Relaxed surfaces of Mn3Co4Al (I4/mmm)

Miller indices refer to the conventional cell with roughly a = 4.0 Å, c = 11.5 Å. A slab's termination, or an adsorbate's site, needn't be the most stable one. Unless it was free, the lattice is the bulk crystal's, which may come from another functional.

A (100) slab (5 Al, 20 Co and 15 Mn atoms, net moment 66.4 μB), relaxed in RPBE:
40
Lattice="4.0576 0 0 0 11.5414 0 0 0 22.3953" pbc="T T F"
Mn 0 2.92 7.107
Al 0 5.771 7.122
Mn 0 8.621 7.107
Mn 0 0 7.191
Co 2.029 1.451 7.161
Co 2.029 4.364 7.232
Co 2.029 7.177 7.232
Co 2.029 10.09 7.161
Mn 2.029 2.873 9.137
Mn 2.029 8.668 9.137
Al 2.029 0 9.186
Co 0 1.48 9.189
Co 0 4.296 9.183
Mn 2.029 5.771 9.194
Co 0 7.245 9.183
Co 0 10.061 9.189
Mn 0 0 11.198
Co 2.029 1.485 11.198
Mn 0 2.899 11.198
Co 2.029 4.283 11.198
Al 0 5.771 11.198
Co 2.029 7.259 11.198
Mn 0 8.642 11.198
Co 2.029 10.056 11.198
Al 2.029 0 13.21
Co 0 1.48 13.206
Co 0 4.296 13.213
Mn 2.029 5.771 13.201
Co 0 7.245 13.213
Co 0 10.061 13.206
Mn 2.029 2.873 13.258
Mn 2.029 8.668 13.258
Mn 0 0 15.205
Co 2.029 1.451 15.235
Co 2.029 4.364 15.163
Co 2.029 7.177 15.163
Co 2.029 10.09 15.235
Mn 0 2.92 15.288
Al 0 5.771 15.273
Mn 0 8.621 15.288

A (100) slab with H added as an adsorbate (10 Al, 40 Co, 1 H and 30 Mn atoms, net moment 132.1 μB), relaxed in RPBE with the first 48 atoms held:
81
Lattice="8.1153 0 0 0 11.5414 0 0 0 22.3953" pbc="T T F"
Mn 0 0 5.941
Mn 4.058 0 5.941
Co 2.029 1.451 5.911
Co 6.086 1.451 5.911
Mn 0 2.92 5.857
Mn 4.058 2.92 5.857
Al 0 5.771 5.872
Al 4.058 5.771 5.872
Mn 0 8.621 5.857
Mn 4.058 8.621 5.857
Co 2.029 10.09 5.911
Co 6.086 10.09 5.911
Co 2.029 4.364 5.982
Co 6.086 4.364 5.982
Co 2.029 7.177 5.982
Co 6.086 7.177 5.982
Al 2.029 0 7.936
Al 6.086 0 7.936
Co 0 1.48 7.939
Co 4.058 1.48 7.939
Mn 2.029 2.873 7.887
Mn 6.086 2.873 7.887
Co 0 4.296 7.933
Co 4.058 4.296 7.933
Mn 2.029 5.771 7.944
Mn 6.086 5.771 7.944
Co 0 7.245 7.933
Co 4.058 7.245 7.933
Mn 2.029 8.668 7.887
Mn 6.086 8.668 7.887
Co 0 10.061 7.939
Co 4.058 10.061 7.939
Mn 0 0 9.948
Mn 4.058 0 9.948
Co 2.029 1.485 9.948
Co 6.086 1.485 9.948
Mn 0 2.899 9.948
Mn 4.058 2.899 9.948
Co 2.029 4.283 9.948
Co 6.086 4.283 9.948
Al 0 5.771 9.948
Al 4.058 5.771 9.948
Co 2.029 7.259 9.948
Co 6.086 7.259 9.948
Mn 0 8.642 9.948
Mn 4.058 8.642 9.948
Co 2.029 10.056 9.948
Co 6.086 10.056 9.948
Al 2.028 0 11.959
Al 6.085 -0.001 11.957
Co 0.001 1.475 11.967
Co 4.058 1.483 11.952
Mn 2.027 2.873 12.007
Mn 6.088 2.874 12.005
Co 0 4.297 11.963
Co 4.057 4.296 11.961
Mn 2.027 5.772 11.953
Mn 6.087 5.77 11.95
Co 4.056 7.244 11.96
Co 0 7.253 11.972
Mn 2.029 8.669 12.005
Mn 6.084 8.665 11.999
Co 0 10.061 11.954
Co 4.059 10.061 11.968
Co 2.028 4.365 13.908
Co 6.088 4.367 13.904
Co 2.024 7.182 13.908
Co 6.09 7.17 13.901
Mn 4.057 0.013 13.955
Co 2.018 1.451 13.974
Co 6.09 1.458 13.962
Mn 0 2.915 14.038
Mn 4.06 2.917 14.038
Al 0.003 5.773 14.025
Al 4.057 5.772 14.02
Mn 4.063 8.616 14.031
Mn 8.11 8.639 14.046
Co 2.059 10.09 13.981
Co 6.101 10.094 13.982
Mn 0.002 11.531 13.972
H 7.424 10.101 15.014

A (100) slab with H added as an adsorbate (10 Al, 40 Co, 1 H and 30 Mn atoms, net moment 132.3 μB), relaxed in RPBE with the first 48 atoms held:
81
Lattice="8.1153 0 0 0 11.5414 0 0 0 22.3953" pbc="T T F"
Mn 0 0 5.941
Mn 4.058 0 5.941
Co 2.029 1.451 5.911
Co 6.086 1.451 5.911
Mn 0 2.92 5.857
Mn 4.058 2.92 5.857
Al 0 5.771 5.872
Al 4.058 5.771 5.872
Mn 0 8.621 5.857
Mn 4.058 8.621 5.857
Co 2.029 10.09 5.911
Co 6.086 10.09 5.911
Co 2.029 4.364 5.982
Co 6.086 4.364 5.982
Co 2.029 7.177 5.982
Co 6.086 7.177 5.982
Al 2.029 0 7.936
Al 6.086 0 7.936
Co 0 1.48 7.939
Co 4.058 1.48 7.939
Mn 2.029 2.873 7.887
Mn 6.086 2.873 7.887
Co 0 4.296 7.933
Co 4.058 4.296 7.933
Mn 2.029 5.771 7.944
Mn 6.086 5.771 7.944
Co 0 7.245 7.933
Co 4.058 7.245 7.933
Mn 2.029 8.668 7.887
Mn 6.086 8.668 7.887
Co 0 10.061 7.939
Co 4.058 10.061 7.939
Mn 0 0 9.948
Mn 4.058 0 9.948
Co 2.029 1.485 9.948
Co 6.086 1.485 9.948
Mn 0 2.899 9.948
Mn 4.058 2.899 9.948
Co 2.029 4.283 9.948
Co 6.086 4.283 9.948
Al 0 5.771 9.948
Al 4.058 5.771 9.948
Co 2.029 7.259 9.948
Co 6.086 7.259 9.948
Mn 0 8.642 9.948
Mn 4.058 8.642 9.948
Co 2.029 10.056 9.948
Co 6.086 10.056 9.948
Al 2.031 0 11.949
Al 6.088 0 11.964
Co 4.059 1.48 11.96
Co 8.114 1.48 11.958
Mn 2.029 2.87 12.007
Mn 6.087 2.876 12.007
Co 0 4.295 11.962
Co 4.057 4.296 11.962
Mn 2.028 5.771 11.95
Mn 6.087 5.771 11.951
Co 0 7.246 11.962
Co 4.057 7.245 11.962
Mn 2.029 8.671 12.007
Mn 6.087 8.666 12.007
Co 4.059 10.061 11.96
Co 8.114 10.061 11.958
Co 2.027 4.36 13.906
Co 6.084 4.365 13.907
Co 2.027 7.181 13.906
Co 6.084 7.176 13.907
Mn 4.086 0 13.977
Mn 8.095 0 13.973
Co 2.017 1.438 13.989
Co 6.084 1.462 13.979
Mn 0.001 2.917 14.044
Mn 4.051 2.919 14.04
Al 4.054 5.771 14.023
Al 8.114 5.771 14.023
Mn 0.001 8.625 14.044
Mn 4.051 8.622 14.04
Co 2.017 10.104 13.989
Co 6.084 10.079 13.979
H 1.714 0 14.899

A (100) slab with H added as an adsorbate (10 Al, 40 Co, 1 H and 30 Mn atoms, net moment 132.8 μB), relaxed in RPBE with the first 48 atoms held:
81
Lattice="8.1153 0 0 0 11.5414 0 0 0 22.3953" pbc="T T F"
Mn 0 0 5.941
Mn 4.058 0 5.941
Co 2.029 1.451 5.911
Co 6.086 1.451 5.911
Mn 0 2.92 5.857
Mn 4.058 2.92 5.857
Al 0 5.771 5.872
Al 4.058 5.771 5.872
Mn 0 8.621 5.857
Mn 4.058 8.621 5.857
Co 2.029 10.09 5.911
Co 6.086 10.09 5.911
Co 2.029 4.364 5.982
Co 6.086 4.364 5.982
Co 2.029 7.177 5.982
Co 6.086 7.177 5.982
Al 2.029 0 7.936
Al 6.086 0 7.936
Co 0 1.48 7.939
Co 4.058 1.48 7.939
Mn 2.029 2.873 7.887
Mn 6.086 2.873 7.887
Co 0 4.296 7.933
Co 4.058 4.296 7.933
Mn 2.029 5.771 7.944
Mn 6.086 5.771 7.944
Co 0 7.245 7.933
Co 4.058 7.245 7.933
Mn 2.029 8.668 7.887
Mn 6.086 8.668 7.887
Co 0 10.061 7.939
Co 4.058 10.061 7.939
Mn 0 0 9.948
Mn 4.058 0 9.948
Co 2.029 1.485 9.948
Co 6.086 1.485 9.948
Mn 0 2.899 9.948
Mn 4.058 2.899 9.948
Co 2.029 4.283 9.948
Co 6.086 4.283 9.948
Al 0 5.771 9.948
Al 4.058 5.771 9.948
Co 2.029 7.259 9.948
Co 6.086 7.259 9.948
Mn 0 8.642 9.948
Mn 4.058 8.642 9.948
Co 2.029 10.056 9.948
Co 6.086 10.056 9.948
Al 6.087 0.002 11.96
Co 0 1.482 11.956
Co 4.057 1.483 11.954
Mn 2.028 2.877 12.006
Mn 6.086 2.874 12.01
Co 4.058 4.297 11.963
Co 8.114 4.297 11.963
Mn 2.029 5.771 11.951
Mn 6.086 5.771 11.953
Co 0 7.248 11.968
Co 4.058 7.249 11.968
Mn 2.03 8.668 11.985
Mn 6.087 8.669 12.016
Co 4.061 10.06 11.961
Co 8.113 10.058 11.959
Al 2.029 11.538 11.955
Co 2.028 4.374 13.917
Co 6.085 4.369 13.917
Co 2.022 7.186 13.937
Co 6.083 7.171 13.921
Mn 4.05 0.005 13.953
Co 2.026 1.44 13.969
Co 6.086 1.447 13.988
Mn 0.001 2.92 14.036
Mn 4.054 2.917 14.037
Al 0.003 5.775 14.022
Al 4.049 5.775 14.019
Co 2.02 10.074 13.991
Co 6.08 10.106 13.991
Mn 0.003 11.538 13.956
Mn 4.074 8.624 14.058
Mn 8.099 8.625 14.058
H 1.797 8.616 14.876

A (100) slab with S added as an adsorbate (10 Al, 40 Co, 30 Mn and 1 S atoms, net moment 131.4 μB), relaxed in RPBE with the first 48 atoms held:
81
Lattice="8.1153 0 0 0 11.5414 0 0 0 22.3953" pbc="T T F"
Mn 0 0 5.941
Mn 4.058 0 5.941
Co 2.029 1.451 5.911
Co 6.086 1.451 5.911
Mn 0 2.92 5.857
Mn 4.058 2.92 5.857
Al 0 5.771 5.872
Al 4.058 5.771 5.872
Mn 0 8.621 5.857
Mn 4.058 8.621 5.857
Co 2.029 10.09 5.911
Co 6.086 10.09 5.911
Co 2.029 4.364 5.982
Co 6.086 4.364 5.982
Co 2.029 7.177 5.982
Co 6.086 7.177 5.982
Al 2.029 0 7.936
Al 6.086 0 7.936
Co 0 1.48 7.939
Co 4.058 1.48 7.939
Mn 2.029 2.873 7.887
Mn 6.086 2.873 7.887
Co 0 4.296 7.933
Co 4.058 4.296 7.933
Mn 2.029 5.771 7.944
Mn 6.086 5.771 7.944
Co 0 7.245 7.933
Co 4.058 7.245 7.933
Mn 2.029 8.668 7.887
Mn 6.086 8.668 7.887
Co 0 10.061 7.939
Co 4.058 10.061 7.939
Mn 0 0 9.948
Mn 4.058 0 9.948
Co 2.029 1.485 9.948
Co 6.086 1.485 9.948
Mn 0 2.899 9.948
Mn 4.058 2.899 9.948
Co 2.029 4.283 9.948
Co 6.086 4.283 9.948
Al 0 5.771 9.948
Al 4.058 5.771 9.948
Co 2.029 7.259 9.948
Co 6.086 7.259 9.948
Mn 0 8.642 9.948
Mn 4.058 8.642 9.948
Co 2.029 10.056 9.948
Co 6.086 10.056 9.948
Al 2.028 0 11.948
Mn 2.032 5.771 11.949
Mn 6.091 5.771 11.946
Al 6.094 0 11.971
Co 0.008 1.477 11.98
Co 4.058 1.475 11.983
Mn 2.033 2.884 11.982
Mn 6.089 2.868 12.005
Co 0.001 4.296 11.96
Co 4.065 4.296 11.96
Co 0.001 7.246 11.96
Co 4.065 7.245 11.96
Mn 2.033 8.658 11.982
Mn 6.089 8.674 12.005
Co 0.008 10.064 11.98
Co 4.058 10.066 11.983
Co 2.033 4.361 13.891
Co 6.09 4.369 13.9
Co 2.033 7.181 13.891
Co 6.09 7.172 13.9
Co 2.034 1.514 13.975
Co 6.097 1.451 13.973
Mn 4.07 2.927 14.039
Mn 8.109 2.928 14.041
Al 0.006 5.771 14.025
Al 4.057 5.771 14.023
Mn 4.07 8.614 14.039
Mn 8.109 8.613 14.041
Co 2.034 10.027 13.975
Co 6.097 10.091 13.973
Mn 4.079 0 14.054
Mn 8.113 0 14.059
S 2.043 0 15.51

A (100) slab with S added as an adsorbate (10 Al, 40 Co, 30 Mn and 1 S atoms, net moment 131.6 μB), relaxed in RPBE with the first 48 atoms held:
81
Lattice="8.1153 0 0 0 11.5414 0 0 0 22.3953" pbc="T T F"
Mn 0 0 5.941
Mn 4.058 0 5.941
Co 2.029 1.451 5.911
Co 6.086 1.451 5.911
Mn 0 2.92 5.857
Mn 4.058 2.92 5.857
Al 0 5.771 5.872
Al 4.058 5.771 5.872
Mn 0 8.621 5.857
Mn 4.058 8.621 5.857
Co 2.029 10.09 5.911
Co 6.086 10.09 5.911
Co 2.029 4.364 5.982
Co 6.086 4.364 5.982
Co 2.029 7.177 5.982
Co 6.086 7.177 5.982
Al 2.029 0 7.936
Al 6.086 0 7.936
Co 0 1.48 7.939
Co 4.058 1.48 7.939
Mn 2.029 2.873 7.887
Mn 6.086 2.873 7.887
Co 0 4.296 7.933
Co 4.058 4.296 7.933
Mn 2.029 5.771 7.944
Mn 6.086 5.771 7.944
Co 0 7.245 7.933
Co 4.058 7.245 7.933
Mn 2.029 8.668 7.887
Mn 6.086 8.668 7.887
Co 0 10.061 7.939
Co 4.058 10.061 7.939
Mn 0 0 9.948
Mn 4.058 0 9.948
Co 2.029 1.485 9.948
Co 6.086 1.485 9.948
Mn 0 2.899 9.948
Mn 4.058 2.899 9.948
Co 2.029 4.283 9.948
Co 6.086 4.283 9.948
Al 0 5.771 9.948
Al 4.058 5.771 9.948
Co 2.029 7.259 9.948
Co 6.086 7.259 9.948
Mn 0 8.642 9.948
Mn 4.058 8.642 9.948
Co 2.029 10.056 9.948
Co 6.086 10.056 9.948
Al 2.03 0.011 11.93
Mn 2.03 5.766 11.94
Co 4.061 1.486 11.954
Co 8.114 1.486 11.955
Mn 2.03 2.877 11.998
Mn 6.087 2.876 12.003
Co -0.001 4.296 11.957
Co 4.06 4.297 11.957
Mn 6.088 5.777 11.952
Co 0.002 7.253 11.982
Co 4.058 7.253 11.982
Mn 2.03 8.661 11.978
Mn 6.088 8.672 12.014
Co 0.004 10.054 11.982
Co 4.056 10.054 11.983
Al 6.088 11.539 11.956
Co 2.03 1.452 13.941
Co 2.03 4.364 13.894
Co 6.087 4.364 13.906
Co 6.088 7.185 13.9
Mn 4.069 0.012 13.957
Mn 8.105 0.011 13.957
Co 6.088 1.456 13.972
Mn 0.004 2.923 14.038
Mn 4.055 2.923 14.038
Al 4.068 5.768 14.015
Al 8.106 5.768 14.015
Co 2.03 7.132 13.968
Co 2.031 10.145 13.987
Co 6.088 10.088 13.968
Mn 4.066 8.621 14.126
Mn 8.11 8.622 14.127
S 2.034 8.658 15.533

A (100) slab with S added as an adsorbate (10 Al, 40 Co, 30 Mn and 1 S atoms, net moment 130.8 μB), relaxed in RPBE with the first 48 atoms held:
81
Lattice="8.1153 0 0 0 11.5414 0 0 0 22.3953" pbc="T T F"
Mn 0 0 5.941
Mn 4.058 0 5.941
Co 2.029 1.451 5.911
Co 6.086 1.451 5.911
Mn 0 2.92 5.857
Mn 4.058 2.92 5.857
Al 0 5.771 5.872
Al 4.058 5.771 5.872
Mn 0 8.621 5.857
Mn 4.058 8.621 5.857
Co 2.029 10.09 5.911
Co 6.086 10.09 5.911
Co 2.029 4.364 5.982
Co 6.086 4.364 5.982
Co 2.029 7.177 5.982
Co 6.086 7.177 5.982
Al 2.029 0 7.936
Al 6.086 0 7.936
Co 0 1.48 7.939
Co 4.058 1.48 7.939
Mn 2.029 2.873 7.887
Mn 6.086 2.873 7.887
Co 0 4.296 7.933
Co 4.058 4.296 7.933
Mn 2.029 5.771 7.944
Mn 6.086 5.771 7.944
Co 0 7.245 7.933
Co 4.058 7.245 7.933
Mn 2.029 8.668 7.887
Mn 6.086 8.668 7.887
Co 0 10.061 7.939
Co 4.058 10.061 7.939
Mn 0 0 9.948
Mn 4.058 0 9.948
Co 2.029 1.485 9.948
Co 6.086 1.485 9.948
Mn 0 2.899 9.948
Mn 4.058 2.899 9.948
Co 2.029 4.283 9.948
Co 6.086 4.283 9.948
Al 0 5.771 9.948
Al 4.058 5.771 9.948
Co 2.029 7.259 9.948
Co 6.086 7.259 9.948
Mn 0 8.642 9.948
Mn 4.058 8.642 9.948
Co 2.029 10.056 9.948
Co 6.086 10.056 9.948
Co 0 1.501 11.937
Mn 2.034 5.766 11.939
Mn 6.082 5.766 11.939
Co 4.058 1.478 11.962
Mn 2.032 2.877 11.994
Mn 6.083 2.877 11.994
Co 0 4.299 11.954
Co 4.058 4.295 11.956
Co 0 7.231 11.952
Co 4.058 7.247 11.97
Mn 2.029 8.671 12.018
Mn 6.086 8.671 12.018
Co 0 10.056 11.977
Co 4.058 10.059 11.997
Al 2.023 11.53 11.977
Al 6.092 11.53 11.977
Mn 0 0.131 13.936
Co 2.018 1.49 13.939
Co 6.098 1.49 13.939
Co 2.031 4.363 13.882
Co 6.084 4.363 13.882
Co 2.027 7.146 13.891
Co 6.088 7.146 13.891
Mn 4.058 0.004 13.986
Mn 0 2.942 14.044
Mn 4.058 2.926 14.049
Al 0 5.75 14.037
Al 4.058 5.753 14.028
Mn 0 8.486 14.014
Mn 4.058 8.618 14.058
Co 1.931 10.072 14.051
Co 6.184 10.072 14.051
S 0 10.11 15.541

A (100) slab (10 Al, 40 Co and 30 Mn atoms, net moment 132.7 μB), relaxed in RPBE with the first 48 atoms held:
80
Lattice="8.1153 0 0 0 11.5414 0 0 0 22.3953" pbc="T T F"
Mn 0 0 5.941
Mn 4.058 0 5.941
Co 2.029 1.451 5.911
Co 6.086 1.451 5.911
Mn 0 2.92 5.857
Mn 4.058 2.92 5.857
Al 0 5.771 5.872
Al 4.058 5.771 5.872
Mn 0 8.621 5.857
Mn 4.058 8.621 5.857
Co 2.029 10.09 5.911
Co 6.086 10.09 5.911
Co 2.029 4.364 5.982
Co 6.086 4.364 5.982
Co 2.029 7.177 5.982
Co 6.086 7.177 5.982
Al 2.029 0 7.936
Al 6.086 0 7.936
Co 0 1.48 7.939
Co 4.058 1.48 7.939
Mn 2.029 2.873 7.887
Mn 6.086 2.873 7.887
Co 0 4.296 7.933
Co 4.058 4.296 7.933
Mn 2.029 5.771 7.944
Mn 6.086 5.771 7.944
Co 0 7.245 7.933
Co 4.058 7.245 7.933
Mn 2.029 8.668 7.887
Mn 6.086 8.668 7.887
Co 0 10.061 7.939
Co 4.058 10.061 7.939
Mn 0 0 9.948
Mn 4.058 0 9.948
Co 2.029 1.485 9.948
Co 6.086 1.485 9.948
Mn 0 2.899 9.948
Mn 4.058 2.899 9.948
Co 2.029 4.283 9.948
Co 6.086 4.283 9.948
Al 0 5.771 9.948
Al 4.058 5.771 9.948
Co 2.029 7.259 9.948
Co 6.086 7.259 9.948
Mn 0 8.642 9.948
Mn 4.058 8.642 9.948
Co 2.029 10.056 9.948
Co 6.086 10.056 9.948
Mn 6.087 5.771 11.949
Al 2.029 0 11.958
Al 6.087 0 11.957
Co 0.001 1.482 11.955
Co 4.058 1.481 11.955
Mn 2.03 2.872 12.007
Mn 6.087 2.873 12.008
Co 0 4.295 11.961
Co 4.059 4.296 11.961
Mn 2.029 5.771 11.951
Co 0 7.246 11.961
Co 4.059 7.246 11.961
Mn 2.03 8.669 12.007
Mn 6.087 8.669 12.008
Co 0.001 10.06 11.955
Co 4.058 10.06 11.955
Co 2.029 4.363 13.908
Co 6.087 4.367 13.908
Co 2.029 7.178 13.908
Co 6.087 7.174 13.908
Mn 0.003 0 13.954
Mn 4.057 0 13.955
Co 6.087 1.448 13.979
Co 2.03 1.45 13.979
Mn -0.001 2.917 14.039
Mn 4.06 2.917 14.039
Al 0.002 5.771 14.02
Al 4.056 5.771 14.021
Mn -0.001 8.624 14.039
Mn 4.06 8.624 14.039
Co 2.03 10.091 13.979
Co 6.087 10.093 13.979
